Relaxed surfaces of PdP2 (C2/c)

Miller indices refer to the conventional cell with roughly a = 6.8 Å, b = 5.9 Å, c = 5.9 Å, beta = 121.8°. A slab's termination, or an adsorbate's site, needn't be the most stable one. Unless it was free, the lattice is the bulk crystal's, which may come from another functional.

A (010) slab (12 P and 6 Pd atoms), relaxed in RPBE:
18
Lattice="5.9446 0 0 -2.2652 5.9962 0 0 0 21.6827" pbc="T T F"
P 1.786 1.057 7.183
P -1.079 4.939 7.183
Pd 3.922 1.393 8.028
Pd 2.729 4.603 8.028
P 0.236 1.888 8.562
P 0.471 4.108 8.562
P 3.122 1.892 10.119
P 3.529 4.104 10.119
Pd 0.92 1.499 10.841
Pd -0.213 4.497 10.841
P 4.662 1.106 11.564
P 1.99 4.89 11.564
P 1.604 1.11 13.121
P -0.897 4.886 13.121
Pd 3.862 1.605 13.655
Pd 2.79 4.391 13.655
P 0.054 1.941 14.5
P 0.653 4.055 14.5

A (010) slab with H added as an adsorbate (1 H, 12 P and 6 Pd atoms), relaxed in RPBE with the first 10 atoms held:
19
Lattice="5.9446 0 0 -2.2652 5.9962 0 0 0 21.6827" pbc="T T F"
P 1.786 1.057 5.933
P -1.079 4.939 5.933
Pd 3.922 1.393 6.778
Pd 2.729 4.603 6.778
P 0.236 1.888 7.312
P 0.471 4.108 7.312
P 3.122 1.892 8.869
P 3.529 4.104 8.869
Pd 0.92 1.499 9.591
Pd -0.213 4.497 9.591
P 4.657 1.115 10.326
P 1.995 4.902 10.302
P -0.964 4.9 11.824
P 1.591 1.12 11.875
Pd 3.86 1.564 12.448
Pd 2.772 4.399 12.447
P 0.588 3.96 13.164
P 0.061 1.809 13.359
H 0.181 4.432 14.45

A (010) slab with H added as an adsorbate (1 H, 12 P and 6 Pd atoms), relaxed in RPBE with the first 10 atoms held:
19
Lattice="5.9446 0 0 -2.2652 5.9962 0 0 0 21.6827" pbc="T T F"
P 1.786 1.057 5.933
P -1.079 4.939 5.933
Pd 3.922 1.393 6.778
Pd 2.729 4.603 6.778
P 0.236 1.888 7.312
P 0.471 4.108 7.312
P 3.122 1.892 8.869
P 3.529 4.104 8.869
Pd 0.92 1.499 9.591
Pd -0.213 4.497 9.591
P 4.648 1.093 10.318
P 2.003 4.902 10.318
P 1.594 1.12 11.861
P -0.887 4.877 11.862
Pd 3.831 1.705 12.417
Pd 2.82 4.292 12.418
P 0.049 1.949 13.233
P 0.658 4.048 13.233
H 3.325 2.997 13.576

A (010) slab with S added as an adsorbate (12 P, 6 Pd and 1 S atoms), relaxed in RPBE with the first 10 atoms held:
19
Lattice="5.9446 0 0 -2.2652 5.9962 0 0 0 21.6827" pbc="T T F"
P 1.786 1.057 5.933
P -1.079 4.939 5.933
Pd 3.922 1.393 6.778
Pd 2.729 4.603 6.778
P 0.236 1.888 7.312
P 0.471 4.108 7.312
P 3.122 1.892 8.869
P 3.529 4.104 8.869
Pd 0.92 1.499 9.591
Pd -0.213 4.497 9.591
P 4.658 1.101 10.332
P 1.989 4.875 10.285
P 1.65 1.142 11.856
P -0.957 4.944 11.861
Pd 2.744 4.483 12.427
Pd 3.925 1.526 12.467
P 0.639 3.974 13.114
P 0.147 1.827 13.369
S 1.573 4.818 14.71

A (010) slab with S added as an adsorbate (12 P, 6 Pd and 1 S atoms), relaxed in RPBE with the first 10 atoms held:
19
Lattice="5.9446 0 0 -2.2652 5.9962 0 0 0 21.6827" pbc="T T F"
P 1.786 1.057 5.933
P -1.079 4.939 5.933
Pd 3.922 1.393 6.778
Pd 2.729 4.603 6.778
P 0.236 1.888 7.312
P 0.471 4.108 7.312
P 3.122 1.892 8.869
P 3.529 4.104 8.869
Pd 0.92 1.499 9.591
Pd -0.213 4.497 9.591
P 4.659 1.092 10.32
P 1.993 4.904 10.32
P 1.66 1.098 11.828
P -0.953 4.898 11.828
Pd 3.9 1.629 12.468
Pd 2.751 4.366 12.468
P 0.152 1.944 13.27
P 0.555 4.054 13.272
S 3.32 2.995 14.307
